Relaxed surfaces of Ti4SiN2 (Cmcm)

Miller indices refer to the conventional cell with roughly a = 3.2 Å, b = 10.2 Å, c = 10.7 Å. A slab's termination, or an adsorbate's site, needn't be the most stable one. Unless it was free, the lattice is the bulk crystal's, which may come from another functional.

A (131) slab (20 N, 10 Si and 40 Ti atoms), relaxed in r2SCAN with the first 27 atoms held:
70
Lattice="6.9276 0 0 2.1467 10.8441 0 0 0 25.7811" pbc="T T F"
Ti 2.634 9.376 10.963
N 7.489 9.966 11.317
Ti 5.466 10.372 11.678
Ti 4.583 4.912 11.852
Si 6.614 6.457 11.922
N 2.561 4.393 12.012
Ti 5.737 0.996 12.101
Ti 7.415 3.71 12.089
Ti 2.165 6.423 12.077
N 5.342 3.026 12.165
Si 1.289 0.962 12.256
Ti 3.319 2.507 12.326
Ti 4.583 7.891 12.499
N 2.561 8.297 12.861
Ti 7.415 8.887 13.214
N 5.342 9.477 13.568
Ti 3.319 9.883 13.929
Ti 2.436 4.423 14.103
Si 4.467 5.968 14.173
Ti 5.268 3.22 14.34
N 7.341 3.904 14.263
Ti 6.946 5.934 14.328
Ti 3.59 0.507 14.352
N 3.195 2.537 14.416
Si 6.07 0.473 14.507
Ti 1.172 2.018 14.577
Ti 2.436 7.402 14.75
Si 3.981 7.536 7.216
Si 5.733 2.117 7.537
N 6.88 5.436 7.547
Ti 1.975 5.958 7.466
N 2.727 4.111 7.582
Ti 3.301 2.268 7.662
Ti 6.408 7.411 7.654
Ti 4.796 4.805 7.761
Ti 0.731 3.608 7.905
Ti 1.927 8.833 8.108
N 6.824 9.252 8.37
Ti 4.725 9.767 8.845
N 2.649 10.4 9.052
Ti 5.417 0.036 9.361
Ti 0.914 1.435 9.715
Ti 6.754 5.409 9.68
Si 1.856 6.965 9.721
N 4.725 4.892 9.793
Ti 4.342 6.93 9.78
N 7.482 3.515 9.932
Ti 2.65 4.222 9.877
Si 3.383 1.414 9.951
Ti 5.437 2.967 10.033
Ti 6.754 8.367 10.303
N 4.703 8.789 10.624
N 7.374 7.819 15.097
Ti 5.281 8.354 15.413
N 3.218 9.02 15.84
Ti 8.068 9.439 16.243
Ti 7.267 3.941 16.317
Ti 3.212 2.721 16.447
Ti 1.507 0.076 16.561
N 5.279 3.437 16.575
Ti 4.85 5.433 16.587
Ti 6.01 1.601 16.718
N 1.102 2.07 16.686
Si 2.39 5.374 16.74
Ti 7.27 6.828 16.886
Si 3.939 0.183 16.99
N 5.297 7.293 17.407
Ti 3.152 7.843 17.459
N 8.023 8.312 17.946
Ti 6.165 8.863 18.214
